Relaxed structures from a DFT study of O at the Σ27 (115)[1-10] symmetric tilt grain boundary in fcc Cu

They can include metastable forms and reference structures, such as a clean host or a free molecule. Learned potentials proposed many of the starting structures, and made any amorphous part.

A periodic cell (216 Cu and 1 O atoms), relaxed in r2SCAN with the first 30 atoms held:
217
Lattice="7.5851 0 0 0 13.1378 0 0 0 24.9664" pbc="T T T"
Cu 0 7.559 0.283
Cu 2.528 7.559 0.283
Cu 5.057 7.559 0.283
Cu 1.264 2.945 0.716
Cu 3.793 2.945 0.716
Cu 6.321 2.945 0.716
Cu 1.264 5.498 1.005
Cu 3.793 5.498 1.005
Cu 6.321 5.498 1.005
Cu 0 10.713 0.956
Cu 2.528 10.713 0.956
Cu 5.057 10.713 0.956
Cu 1.264 12.79 1.396
Cu 3.793 12.79 1.396
Cu 6.321 12.79 1.396
Cu 1.264 6.221 23.57
Cu 3.793 6.221 23.57
Cu 6.321 6.221 23.57
Cu 0 4.144 24.01
Cu 2.528 4.144 24.01
Cu 5.057 4.144 24.01
Cu 1.264 12.067 23.961
Cu 3.793 12.067 23.961
Cu 6.321 12.067 23.961
Cu 1.264 9.514 24.25
Cu 3.793 9.514 24.25
Cu 6.321 9.514 24.25
Cu 0 0.99 24.683
Cu 2.528 0.99 24.683
Cu 5.057 0.99 24.683
Cu 1.26 8.736 2.003
Cu 3.789 8.735 2.005
Cu 6.317 8.735 2.005
Cu 0.001 1.6 2.279
Cu 2.53 1.6 2.278
Cu 5.058 1.599 2.279
Cu 2.526 4.106 2.626
Cu 5.053 4.104 2.625
Cu 7.581 4.105 2.627
Cu 2.52 6.696 2.978
Cu 5.049 6.696 2.976
Cu 7.578 6.696 2.979
Cu 1.261 10.989 3.083
Cu 3.789 10.988 3.083
Cu 6.318 10.988 3.084
Cu 1.263 0.154 3.799
Cu 3.791 0.153 3.798
Cu 6.319 0.153 3.798
Cu 2.52 9.143 4.117
Cu 5.049 9.143 4.117
Cu 7.578 9.143 4.117
Cu 1.26 2.582 4.21
Cu 3.789 2.581 4.211
Cu 6.315 2.581 4.211
Cu 1.255 5.014 4.59
Cu 3.784 5.017 4.589
Cu 6.31 5.016 4.59
Cu 2.521 11.664 5.14
Cu 5.05 11.665 5.142
Cu 7.58 11.664 5.14
Cu 1.25 7.36 5.206
Cu 3.779 7.362 5.205
Cu 6.305 7.361 5.205
Cu 2.519 0.976 5.755
Cu 5.048 0.975 5.758
Cu 7.576 0.976 5.756
Cu 3.776 9.866 6.148
Cu 6.31 9.866 6.148
Cu 2.517 3.368 6.21
Cu 5.043 3.374 6.209
Cu 7.569 3.368 6.21
Cu 1.251 9.866 6.152
Cu 2.515 5.734 6.67
Cu 5.039 5.74 6.679
Cu 7.564 5.733 6.67
Cu 1.251 12.468 7.166
Cu 3.776 12.474 7.166
Cu 6.311 12.475 7.166
Cu 2.511 8.128 7.274
Cu 5.036 8.133 7.275
Cu 7.562 8.127 7.273
Cu 1.246 1.722 7.782
Cu 3.777 1.731 7.782
Cu 6.3 1.731 7.782
Cu 1.243 4.117 8.241
Cu 3.772 4.132 8.246
Cu 6.298 4.132 8.247
Cu 2.51 10.643 8.173
Cu 5.038 10.65 8.151
Cu 7.563 10.643 8.172
Cu 1.241 6.524 8.666
Cu 3.768 6.544 8.699
Cu 6.297 6.544 8.7
Cu 2.513 0.076 9.277
Cu 5.035 0.068 9.281
Cu 7.56 0.079 9.278
Cu 1.238 8.865 9.289
Cu 3.78 8.863 9.305
Cu 6.285 8.864 9.306
Cu 2.503 2.52 9.804
Cu 5.031 2.526 9.802
Cu 7.56 2.524 9.802
Cu 2.508 5.066 10.202
Cu 5.028 5.08 10.215
Cu 7.549 5.066 10.202
Cu 1.24 11.312 10.218
Cu 3.778 11.282 10.225
Cu 6.288 11.285 10.224
Cu 1.239 7.009 11.05
Cu 3.792 7.128 11.144
Cu 6.272 7.128 11.146
Cu 2.578 9.453 11.299
Cu 7.481 9.456 11.302
Cu 1.238 0.938 11.388
Cu 3.769 0.946 11.395
Cu 6.293 0.947 11.395
Cu 5.029 9.326 11.373
Cu 1.234 3.561 11.687
Cu 3.766 3.557 11.686
Cu 6.286 3.558 11.685
Cu 2.513 11.97 12.238
Cu 5.032 11.959 12.245
Cu 7.55 11.969 12.239
O 1.233 8.448 12.325
Cu 2.523 5.494 12.656
Cu 5.03 5.525 12.664
Cu 7.538 5.492 12.656
Cu 3.783 9.986 13.342
Cu 6.27 9.979 13.343
Cu 2.497 2.416 13.39
Cu 5.026 2.422 13.395
Cu 7.555 2.419 13.391
Cu 1.235 10.073 13.388
Cu 3.792 7.404 13.71
Cu 6.274 7.399 13.713
Cu 1.239 0.315 13.817
Cu 3.772 0.323 13.823
Cu 6.293 0.325 13.823
Cu 1.241 7.237 13.866
Cu 1.239 4.478 14.506
Cu 3.768 4.456 14.503
Cu 6.294 4.457 14.503
Cu 2.51 11.519 14.779
Cu 5.027 11.512 14.775
Cu 7.542 11.517 14.779
Cu 2.515 8.958 15.244
Cu 5.034 8.961 15.232
Cu 7.553 8.959 15.245
Cu 1.236 2.17 15.513
Cu 3.763 2.166 15.517
Cu 6.293 2.166 15.517
Cu 2.532 6.376 15.728
Cu 5.037 6.386 15.699
Cu 7.54 6.375 15.729
Cu 1.232 13.011 16.265
Cu 3.761 13.007 16.266
Cu 6.29 13.007 16.267
Cu 2.508 3.966 16.666
Cu 5.035 3.976 16.656
Cu 7.564 3.965 16.666
Cu 1.241 10.586 16.731
Cu 3.772 10.588 16.739
Cu 6.297 10.588 16.74
Cu 1.248 8.136 17.195
Cu 3.78 8.139 17.201
Cu 6.3 8.139 17.2
Cu 2.504 1.512 17.609
Cu 5.032 1.514 17.608
Cu 7.56 1.512 17.61
Cu 1.252 5.741 17.836
Cu 3.782 5.745 17.837
Cu 6.307 5.744 17.838
Cu 2.506 12.234 18.275
Cu 5.035 12.236 18.277
Cu 7.565 12.234 18.275
Cu 1.249 3.251 18.744
Cu 3.78 3.256 18.742
Cu 6.303 3.257 18.742
Cu 2.514 9.849 18.748
Cu 7.572 9.848 18.748
Cu 5.043 9.85 18.752
Cu 2.521 7.447 19.217
Cu 5.049 7.448 19.223
Cu 7.577 7.446 19.216
Cu 1.247 0.756 19.703
Cu 3.775 0.758 19.699
Cu 6.303 0.758 19.699
Cu 2.521 5.008 19.864
Cu 5.05 5.01 19.865
Cu 7.579 5.008 19.864
Cu 1.252 11.54 20.354
Cu 3.78 11.543 20.354
Cu 6.31 11.542 20.355
Cu 1.259 9.102 20.749
Cu 3.787 9.103 20.75
Cu 6.317 9.102 20.75
Cu 2.521 2.539 20.809
Cu 5.047 2.538 20.809
Cu 7.574 2.54 20.808
Cu 1.265 6.676 21.179
Cu 3.792 6.675 21.182
Cu 6.324 6.674 21.181
Cu 1.261 4.374 21.905
Cu 3.79 4.374 21.904
Cu 6.318 4.373 21.904
Cu 2.52 0.099 21.95
Cu 5.048 0.101 21.951
Cu 7.576 0.099 21.95
Cu 2.524 10.66 22.331
Cu 5.052 10.66 22.33
Cu 7.581 10.659 22.331
Cu 0.002 8.159 22.686
Cu 2.53 8.159 22.686
Cu 5.059 8.158 22.685
Cu 1.26 2.131 22.938
Cu 3.789 2.13 22.941
Cu 6.317 2.131 22.94

A periodic cell (216 Cu and 1 O atoms), relaxed in r2SCAN with the first 30 atoms held:
217
Lattice="7.5851 0 0 0 13.1378 0 0 0 24.9664" pbc="T T T"
Cu 0 7.559 0.283
Cu 2.528 7.559 0.283
Cu 5.057 7.559 0.283
Cu 1.264 2.945 0.716
Cu 3.793 2.945 0.716
Cu 6.321 2.945 0.716
Cu 1.264 5.498 1.005
Cu 3.793 5.498 1.005
Cu 6.321 5.498 1.005
Cu 0 10.713 0.956
Cu 2.528 10.713 0.956
Cu 5.057 10.713 0.956
Cu 1.264 12.79 1.396
Cu 3.793 12.79 1.396
Cu 6.321 12.79 1.396
Cu 1.264 6.221 23.57
Cu 3.793 6.221 23.57
Cu 6.321 6.221 23.57
Cu 0 4.144 24.01
Cu 2.528 4.144 24.01
Cu 5.057 4.144 24.01
Cu 1.264 12.067 23.961
Cu 3.793 12.067 23.961
Cu 6.321 12.067 23.961
Cu 1.264 9.514 24.25
Cu 3.793 9.514 24.25
Cu 6.321 9.514 24.25
Cu 0 0.99 24.683
Cu 2.528 0.99 24.683
Cu 5.057 0.99 24.683
Cu 1.263 8.734 2.005
Cu 3.79 8.734 2.005
Cu 6.319 8.734 2.005
Cu 0.003 1.6 2.28
Cu 2.532 1.601 2.28
Cu 5.061 1.6 2.28
Cu 2.527 4.108 2.628
Cu 5.055 4.105 2.628
Cu 7.583 4.106 2.629
Cu 2.523 6.697 2.984
Cu 5.051 6.696 2.979
Cu 7.581 6.695 2.98
Cu 1.265 10.986 3.083
Cu 3.792 10.986 3.082
Cu 6.321 10.986 3.082
Cu 1.268 0.152 3.798
Cu 3.794 0.152 3.798
Cu 6.324 0.151 3.798
Cu 2.524 9.141 4.12
Cu 5.052 9.141 4.117
Cu 7.582 9.141 4.118
Cu 1.262 2.582 4.212
Cu 3.791 2.583 4.212
Cu 6.32 2.58 4.215
Cu 1.258 5.017 4.596
Cu 3.787 5.017 4.595
Cu 6.314 5.015 4.593
Cu 2.526 11.66 5.14
Cu 5.053 11.661 5.138
Cu 7.584 11.661 5.138
Cu 1.254 7.362 5.215
Cu 3.783 7.362 5.215
Cu 6.311 7.36 5.205
Cu 2.524 0.974 5.756
Cu 5.05 0.975 5.755
Cu 7.582 0.975 5.755
Cu 6.312 9.865 6.148
Cu 2.52 3.369 6.212
Cu 5.048 3.371 6.214
Cu 7.575 3.371 6.214
Cu 1.256 9.864 6.154
Cu 3.784 9.864 6.154
Cu 2.516 5.736 6.684
Cu 5.048 5.737 6.68
Cu 7.569 5.736 6.68
Cu 1.257 12.466 7.164
Cu 3.784 12.465 7.163
Cu 6.313 12.471 7.156
Cu 2.514 8.13 7.288
Cu 5.046 8.13 7.28
Cu 7.567 8.13 7.281
Cu 1.251 1.726 7.779
Cu 3.781 1.725 7.78
Cu 6.308 1.727 7.779
Cu 3.777 4.122 8.25
Cu 2.515 10.638 8.177
Cu 5.049 10.645 8.165
Cu 7.568 10.644 8.164
Cu 1.247 4.123 8.251
Cu 6.305 4.13 8.256
Cu 1.242 6.534 8.694
Cu 3.779 6.533 8.692
Cu 6.302 6.541 8.709
Cu 2.514 0.071 9.271
Cu 5.041 0.068 9.268
Cu 7.569 0.071 9.269
Cu 1.237 8.866 9.312
Cu 3.784 8.866 9.312
Cu 6.303 8.862 9.32
Cu 2.509 2.511 9.803
Cu 5.039 2.512 9.803
Cu 7.565 2.515 9.804
Cu 2.507 5.061 10.21
Cu 5.038 5.068 10.219
Cu 7.56 5.07 10.22
Cu 1.237 11.301 10.222
Cu 3.785 11.299 10.223
Cu 6.304 11.291 10.226
Cu 1.158 7.075 11.1
Cu 3.861 7.072 11.095
Cu 6.302 7.139 11.164
Cu 5.055 9.378 11.343
Cu 7.547 9.377 11.343
Cu 2.508 9.516 11.308
Cu 1.246 0.925 11.393
Cu 3.774 0.922 11.391
Cu 6.301 0.915 11.389
Cu 1.236 3.542 11.683
Cu 3.775 3.539 11.683
Cu 6.297 3.539 11.687
Cu 2.512 11.941 12.25
Cu 5.042 11.933 12.249
Cu 7.566 11.935 12.247
O 2.515 7.83 12.361
Cu 2.509 5.422 12.673
Cu 5.052 5.49 12.676
Cu 7.552 5.489 12.677
Cu 6.298 9.944 13.328
Cu 1.219 9.989 13.34
Cu 3.792 9.991 13.34
Cu 2.505 2.408 13.394
Cu 5.034 2.393 13.391
Cu 7.56 2.395 13.392
Cu 6.307 7.422 13.682
Cu 1.248 0.304 13.82
Cu 3.772 0.302 13.82
Cu 6.304 0.295 13.819
Cu 1.193 7.339 13.806
Cu 3.834 7.342 13.805
Cu 1.242 4.443 14.517
Cu 3.779 4.444 14.52
Cu 6.302 4.426 14.511
Cu 2.504 11.487 14.771
Cu 5.039 11.487 14.771
Cu 7.556 11.487 14.771
Cu 5.042 8.959 15.236
Cu 7.569 8.96 15.237
Cu 2.512 8.967 15.254
Cu 1.241 2.149 15.517
Cu 3.771 2.149 15.517
Cu 6.298 2.144 15.516
Cu 2.516 6.364 15.72
Cu 5.054 6.373 15.693
Cu 7.562 6.373 15.694
Cu 1.238 12.988 16.26
Cu 3.768 12.988 16.26
Cu 6.296 12.986 16.26
Cu 2.513 3.95 16.669
Cu 5.044 3.954 16.665
Cu 7.569 3.954 16.664
Cu 1.246 10.577 16.744
Cu 3.778 10.578 16.743
Cu 6.305 10.574 16.742
Cu 1.251 8.124 17.195
Cu 3.784 8.125 17.195
Cu 6.311 8.132 17.197
Cu 2.509 1.496 17.607
Cu 5.038 1.496 17.607
Cu 7.565 1.496 17.607
Cu 1.254 5.732 17.831
Cu 3.788 5.732 17.83
Cu 6.314 5.739 17.82
Cu 2.513 12.226 18.278
Cu 5.042 12.226 18.277
Cu 7.569 12.225 18.278
Cu 1.252 3.24 18.741
Cu 3.784 3.24 18.741
Cu 6.311 3.241 18.743
Cu 2.519 9.839 18.752
Cu 5.047 9.84 18.752
Cu 7.577 9.839 18.752
Cu 2.525 7.436 19.214
Cu 5.054 7.438 19.216
Cu 7.582 7.437 19.216
Cu 3.78 0.75 19.702
Cu 1.251 0.751 19.701
Cu 6.307 0.751 19.701
Cu 2.526 4.999 19.859
Cu 5.055 5.002 19.858
Cu 7.582 5.001 19.858
Cu 1.256 11.536 20.356
Cu 3.785 11.535 20.356
Cu 6.313 11.534 20.355
Cu 3.79 9.095 20.75
Cu 6.319 9.095 20.749
Cu 2.523 2.535 20.809
Cu 5.051 2.533 20.81
Cu 7.58 2.533 20.81
Cu 1.263 9.096 20.751
Cu 1.269 6.669 21.179
Cu 3.797 6.669 21.179
Cu 6.326 6.669 21.179
Cu 2.522 0.097 21.949
Cu 1.263 4.37 21.903
Cu 3.793 4.371 21.903
Cu 6.321 4.37 21.903
Cu 5.051 0.095 21.952
Cu 7.578 0.096 21.951
Cu 2.526 10.657 22.332
Cu 5.054 10.656 22.331
Cu 7.582 10.656 22.331
Cu 0.004 8.156 22.686
Cu 2.532 8.156 22.686
Cu 5.061 8.155 22.685
Cu 1.262 2.129 22.939
Cu 3.79 2.129 22.94
Cu 6.319 2.129 22.941

A periodic cell (215 Cu and 1 O atoms), relaxed in r2SCAN with the first 30 atoms held:
216
Lattice="7.5851 0 0 0 13.1378 0 0 0 24.9664" pbc="T T T"
Cu 0 7.559 0.283
Cu 2.528 7.559 0.283
Cu 5.057 7.559 0.283
Cu 1.264 2.945 0.716
Cu 3.793 2.945 0.716
Cu 6.321 2.945 0.716
Cu 1.264 5.498 1.005
Cu 3.793 5.498 1.005
Cu 6.321 5.498 1.005
Cu 0 10.713 0.956
Cu 2.528 10.713 0.956
Cu 5.057 10.713 0.956
Cu 1.264 12.79 1.396
Cu 3.793 12.79 1.396
Cu 6.321 12.79 1.396
Cu 1.264 6.221 23.57
Cu 3.793 6.221 23.57
Cu 6.321 6.221 23.57
Cu 0 4.144 24.01
Cu 2.528 4.144 24.01
Cu 5.057 4.144 24.01
Cu 1.264 12.067 23.961
Cu 3.793 12.067 23.961
Cu 6.321 12.067 23.961
Cu 1.264 9.514 24.25
Cu 3.793 9.514 24.25
Cu 6.321 9.514 24.25
Cu 0 0.99 24.683
Cu 2.528 0.99 24.683
Cu 5.057 0.99 24.683
Cu 1.264 8.717 2.037
Cu 3.79 8.717 2.038
Cu 6.317 8.718 2.037
Cu 0.002 1.595 2.287
Cu 2.53 1.594 2.286
Cu 5.06 1.595 2.286
Cu 2.526 4.096 2.635
Cu 5.056 4.097 2.635
Cu 7.583 4.096 2.638
Cu 2.523 6.685 3.015
Cu 5.051 6.686 3.013
Cu 7.58 6.686 3.012
Cu 1.264 10.97 3.08
Cu 3.791 10.972 3.08
Cu 6.32 10.97 3.08
Cu 1.265 0.133 3.809
Cu 3.793 0.134 3.804
Cu 6.321 0.133 3.81
Cu 1.262 2.554 4.231
Cu 3.789 2.555 4.227
Cu 6.317 2.554 4.232
Cu 2.525 9.148 4.183
Cu 5.05 9.147 4.182
Cu 7.58 9.144 4.176
Cu 1.258 4.993 4.608
Cu 3.786 4.99 4.609
Cu 6.314 4.994 4.607
Cu 2.527 11.624 5.143
Cu 5.051 11.624 5.142
Cu 7.582 11.624 5.141
Cu 3.781 7.347 5.254
Cu 1.253 7.35 5.256
Cu 6.31 7.35 5.256
Cu 2.527 0.919 5.788
Cu 5.045 0.919 5.788
Cu 7.579 0.924 5.787
Cu 2.519 3.307 6.237
Cu 5.046 3.307 6.238
Cu 7.576 3.316 6.233
Cu 1.254 9.872 6.254
Cu 3.783 9.876 6.267
Cu 6.311 9.87 6.253
Cu 2.515 5.688 6.684
Cu 5.042 5.687 6.683
Cu 7.571 5.695 6.684
Cu 1.263 12.387 7.189
Cu 3.783 12.382 7.206
Cu 6.305 12.388 7.189
Cu 2.511 8.106 7.339
Cu 5.041 8.105 7.339
Cu 7.569 8.11 7.344
Cu 1.261 1.635 7.837
Cu 6.301 1.636 7.837
Cu 3.78 1.625 7.852
Cu 3.776 4.047 8.26
Cu 1.248 4.054 8.255
Cu 6.303 4.056 8.254
Cu 2.503 10.61 8.34
Cu 5.052 10.61 8.341
Cu 7.57 10.607 8.323
Cu 1.245 6.467 8.688
Cu 3.772 6.463 8.687
Cu 6.299 6.469 8.688
Cu 7.573 13.099 9.254
Cu 1.24 8.783 9.421
Cu 3.773 8.768 9.406
Cu 6.303 8.784 9.422
Cu 5.022 13.05 9.4
Cu 2.54 13.051 9.4
Cu 5.042 2.472 9.85
Cu 7.568 2.488 9.839
Cu 2.508 2.471 9.852
Cu 2.51 4.984 10.212
Cu 5.032 4.986 10.213
Cu 7.562 4.986 10.211
Cu 1.232 11.032 10.534
Cu 3.776 11.043 10.459
Cu 6.323 11.028 10.537
Cu 1.254 6.93 11.096
Cu 6.297 6.932 11.096
Cu 3.775 6.952 11.101
O 7.572 12.554 11.158
Cu 1.258 1.022 11.498
Cu 3.779 1.012 11.457
Cu 6.295 1.015 11.493
Cu 2.502 9.036 11.535
Cu 5.044 9.037 11.536
Cu 7.566 8.978 11.568
Cu 1.241 3.59 11.764
Cu 3.77 3.607 11.775
Cu 6.3 3.589 11.765
Cu 2.535 12.105 12.28
Cu 5.016 12.102 12.282
Cu 2.509 5.572 12.758
Cu 5.042 5.573 12.758
Cu 7.568 5.566 12.755
Cu 1.231 10.189 13.235
Cu 6.312 10.184 13.237
Cu 3.77 10.154 13.252
Cu 2.498 2.368 13.416
Cu 5.043 2.369 13.419
Cu 7.563 2.378 13.434
Cu 1.25 7.627 13.499
Cu 3.778 7.621 13.502
Cu 6.307 7.626 13.501
Cu 1.228 0.294 13.892
Cu 3.774 0.326 13.902
Cu 6.318 0.296 13.893
Cu 1.248 4.392 14.497
Cu 3.775 4.379 14.484
Cu 6.305 4.394 14.499
Cu 2.499 11.526 14.803
Cu 5.043 11.527 14.803
Cu 7.563 11.519 14.818
Cu 2.513 9.026 15.144
Cu 5.042 9.025 15.141
Cu 7.571 9.033 15.135
Cu 2.518 6.433 15.485
Cu 5.044 6.432 15.486
Cu 7.573 6.438 15.489
Cu 1.243 2.144 15.563
Cu 6.303 2.146 15.565
Cu 3.773 2.151 15.566
Cu 1.239 12.995 16.316
Cu 3.77 12.996 16.319
Cu 6.299 12.995 16.316
Cu 2.514 3.985 16.639
Cu 5.045 3.985 16.639
Cu 7.572 3.985 16.644
Cu 1.252 10.578 16.748
Cu 3.778 10.583 16.737
Cu 6.302 10.578 16.748
Cu 1.255 8.139 17.094
Cu 3.784 8.145 17.101
Cu 6.312 8.141 17.094
Cu 2.51 1.507 17.648
Cu 5.041 1.508 17.649
Cu 7.568 1.507 17.653
Cu 1.26 5.785 17.724
Cu 3.787 5.784 17.719
Cu 6.316 5.785 17.723
Cu 2.512 12.228 18.309
Cu 5.042 12.228 18.309
Cu 7.569 12.226 18.31
Cu 1.256 3.281 18.719
Cu 3.784 3.28 18.715
Cu 6.313 3.28 18.72
Cu 2.521 9.84 18.74
Cu 5.046 9.84 18.74
Cu 7.576 9.838 18.739
Cu 0 7.453 19.156
Cu 2.529 7.453 19.155
Cu 5.057 7.454 19.156
Cu 1.252 0.757 19.733
Cu 3.78 0.758 19.731
Cu 6.308 0.756 19.734
Cu -0.001 5.043 19.807
Cu 2.528 5.044 19.805
Cu 5.056 5.044 19.805
Cu 1.254 11.535 20.371
Cu 3.784 11.534 20.368
Cu 6.312 11.534 20.371
Cu 1.264 9.097 20.736
Cu 3.792 9.098 20.74
Cu 6.319 9.097 20.737
Cu 2.523 2.567 20.789
Cu 5.051 2.567 20.789
Cu 7.58 2.566 20.79
Cu 1.272 6.69 21.152
Cu 3.8 6.689 21.153
Cu 6.328 6.688 21.152
Cu 1.264 4.396 21.881
Cu 3.791 4.396 21.88
Cu 6.319 4.396 21.881
Cu 2.522 0.102 21.961
Cu 5.049 0.101 21.963
Cu 7.578 0.101 21.963
Cu 7.583 10.649 22.336
Cu 2.526 10.651 22.335
Cu 5.054 10.651 22.335
Cu 0.005 8.155 22.68
Cu 2.533 8.155 22.682
Cu 5.062 8.155 22.682
Cu 1.262 2.143 22.928
Cu 3.791 2.143 22.928
Cu 6.319 2.143 22.929

A slab (216 Cu and 1 O atoms), relaxed in r2SCAN with the first 30 atoms held:
217
Lattice="7.5851 0 0 0 13.1378 0 0 0 37.52" pbc="T T F"
Cu 1.266 6.223 17.369
Cu 3.794 6.223 17.369
Cu 6.323 6.223 17.369
Cu 1.266 12.188 17.697
Cu 3.794 12.188 17.697
Cu 6.323 12.188 17.697
Cu 0.002 4.132 17.846
Cu 2.53 4.132 17.846
Cu 5.058 4.132 17.846
Cu 1.266 9.626 17.923
Cu 3.794 9.626 17.923
Cu 6.323 9.626 17.923
Cu 0.002 1.092 18.563
Cu 2.53 1.092 18.563
Cu 5.058 1.092 18.563
Cu 0.002 7.661 18.952
Cu 2.53 7.661 18.952
Cu 5.058 7.661 18.952
Cu 1.266 3.057 19.593
Cu 3.794 3.057 19.593
Cu 6.323 3.057 19.593
Cu 0.002 10.701 19.669
Cu 2.53 10.701 19.669
Cu 5.058 10.701 19.669
Cu 1.266 5.619 19.819
Cu 3.794 5.619 19.819
Cu 6.323 5.619 19.819
Cu 1.266 12.792 20.146
Cu 3.794 12.792 20.146
Cu 6.323 12.792 20.146
O 1.246 3.936 6.051
Cu 2.545 5.332 6.453
Cu 7.531 5.331 6.452
Cu 5.038 5.372 6.517
Cu 1.25 9.744 7.042
Cu 3.78 9.743 7.044
Cu 6.304 9.743 7.044
Cu 2.529 2.772 7.054
Cu 7.552 2.77 7.056
Cu 5.041 2.82 7.166
Cu 1.253 0.524 7.479
Cu 3.777 0.557 7.458
Cu 6.312 0.557 7.458
Cu 1.247 7.217 7.549
Cu 3.753 7.213 7.528
Cu 6.326 7.212 7.527
Cu 2.515 11.542 8.206
Cu 7.568 11.542 8.208
Cu 5.041 11.559 8.192
Cu 3.767 4.651 8.426
Cu 6.312 4.65 8.426
Cu 1.247 4.695 8.495
Cu 2.514 8.932 8.935
Cu 5.043 8.917 8.931
Cu 7.571 8.932 8.934
Cu 1.247 2.276 9.183
Cu 3.751 2.267 9.175
Cu 6.329 2.266 9.175
Cu 2.523 6.493 9.63
Cu 5.042 6.48 9.627
Cu 7.562 6.493 9.63
Cu 1.248 13.015 9.822
Cu 3.78 13.017 9.812
Cu 6.303 13.017 9.811
Cu 1.254 10.637 10.339
Cu 3.782 10.636 10.334
Cu 6.309 10.638 10.333
Cu 2.518 3.991 10.501
Cu 5.043 3.991 10.482
Cu 7.567 3.991 10.501
Cu 1.253 8.23 10.975
Cu 3.783 8.229 10.976
Cu 6.309 8.229 10.977
Cu 2.516 1.523 11.243
Cu 5.044 1.529 11.225
Cu 7.573 1.522 11.242
Cu 1.256 5.775 11.675
Cu 3.786 5.771 11.678
Cu 6.31 5.771 11.679
Cu 2.522 12.28 11.885
Cu 5.048 12.281 11.884
Cu 7.574 12.279 11.885
Cu 2.522 9.918 12.445
Cu 5.052 9.918 12.441
Cu 7.581 9.916 12.445
Cu 1.257 3.218 12.527
Cu 3.788 3.219 12.524
Cu 6.312 3.219 12.525
Cu 2.525 7.495 12.995
Cu 5.053 7.496 12.996
Cu 7.582 7.494 12.994
Cu 1.256 0.792 13.364
Cu 3.787 0.793 13.36
Cu 6.311 0.793 13.361
Cu -0.001 4.986 13.667
Cu 2.525 4.986 13.668
Cu 5.054 4.986 13.668
Cu 1.261 11.585 14.007
Cu 3.79 11.585 14.007
Cu 6.318 11.587 14.009
Cu 1.266 9.147 14.482
Cu 3.794 9.149 14.48
Cu 6.322 9.149 14.48
Cu 2.526 2.526 14.601
Cu 5.054 2.526 14.601
Cu 7.581 2.526 14.601
Cu 1.267 6.678 14.954
Cu 3.795 6.678 14.953
Cu 6.325 6.678 14.953
Cu 2.526 0.13 15.623
Cu 5.053 0.129 15.624
Cu 7.58 0.128 15.62
Cu 1.264 4.364 15.723
Cu 3.792 4.365 15.722
Cu 6.322 4.365 15.722
Cu 0.002 10.746 16.027
Cu 2.528 10.747 16.028
Cu 5.057 10.746 16.027
Cu 0.004 8.188 16.425
Cu 2.534 8.187 16.424
Cu 5.062 8.187 16.425
Cu 1.262 2.098 16.734
Cu 3.791 2.1 16.737
Cu 6.319 2.1 16.737
Cu 1.262 8.668 20.78
Cu 3.79 8.668 20.779
Cu 6.319 8.669 20.779
Cu 0.005 1.617 21.091
Cu 2.534 1.617 21.091
Cu 5.062 1.618 21.091
Cu 0.001 4.176 21.487
Cu 2.529 4.176 21.487
Cu 5.057 4.176 21.487
Cu 1.264 10.932 21.792
Cu 3.792 10.932 21.792
Cu 6.321 10.932 21.792
Cu 2.523 6.697 21.891
Cu 5.052 6.698 21.89
Cu 7.58 6.698 21.89
Cu 1.268 0.108 22.562
Cu 3.797 0.108 22.562
Cu 6.325 0.108 22.562
Cu 2.525 9.094 22.918
Cu 5.054 9.094 22.917
Cu 7.582 9.095 22.918
Cu 1.266 2.578 23.034
Cu 3.795 2.578 23.035
Cu 6.323 2.578 23.035
Cu 1.262 5.013 23.506
Cu 3.791 5.013 23.506
Cu 6.319 5.013 23.506
Cu 2.528 11.552 23.846
Cu 5.056 11.553 23.846
Cu 7.584 11.553 23.846
Cu 1.256 7.356 24.15
Cu 3.784 7.356 24.149
Cu 6.313 7.356 24.149
Cu 2.526 0.925 24.52
Cu 5.055 0.925 24.52
Cu 7.583 0.925 24.52
Cu 1.258 9.79 24.996
Cu 3.787 9.79 24.995
Cu 6.315 9.79 24.995
Cu 2.525 3.344 25.074
Cu 5.053 3.343 25.075
Cu 7.582 3.344 25.074
Cu 2.52 5.704 25.63
Cu 5.049 5.704 25.63
Cu 7.577 5.704 25.63
Cu 1.257 12.341 25.836
Cu 3.785 12.341 25.836
Cu 6.314 12.341 25.836
Cu 2.516 8.085 26.264
Cu 5.045 8.084 26.264
Cu 7.573 8.085 26.264
Cu 1.254 1.653 26.543
Cu 3.783 1.653 26.544
Cu 6.311 1.653 26.544
Cu 2.514 10.568 27.027
Cu 5.043 10.568 27.027
Cu 7.571 10.568 27.027
Cu 1.255 4.062 27.184
Cu 3.783 4.062 27.184
Cu 6.312 4.062 27.184
Cu 1.249 6.442 27.7
Cu 3.778 6.442 27.7
Cu 6.306 6.442 27.7
Cu 2.514 13.04 27.893
Cu 5.043 13.04 27.893
Cu 7.571 13.04 27.893
Cu 1.247 8.828 28.304
Cu 3.775 8.828 28.303
Cu 6.304 8.828 28.303
Cu 2.515 2.351 28.584
Cu 5.043 2.35 28.584
Cu 7.572 2.351 28.584
Cu 1.248 11.21 29.1
Cu 3.776 11.21 29.1
Cu 6.304 11.21 29.1
Cu 2.513 4.98 29.316
Cu 5.042 4.98 29.317
Cu 7.57 4.98 29.317
Cu 1.248 0.647 29.981
Cu 3.777 0.647 29.98
Cu 6.305 0.648 29.981
Cu 1.253 7.125 30.053
Cu 3.781 7.125 30.052
Cu 6.31 7.125 30.052
Cu 2.513 9.373 30.358
Cu 5.041 9.373 30.358
Cu 7.57 9.373 30.358
Cu 1.25 3.173 30.471
Cu 3.778 3.173 30.471
Cu 6.307 3.173 30.471
Cu 2.51 11.902 31.024
Cu 5.039 11.902 31.024
Cu 7.567 11.902 31.024
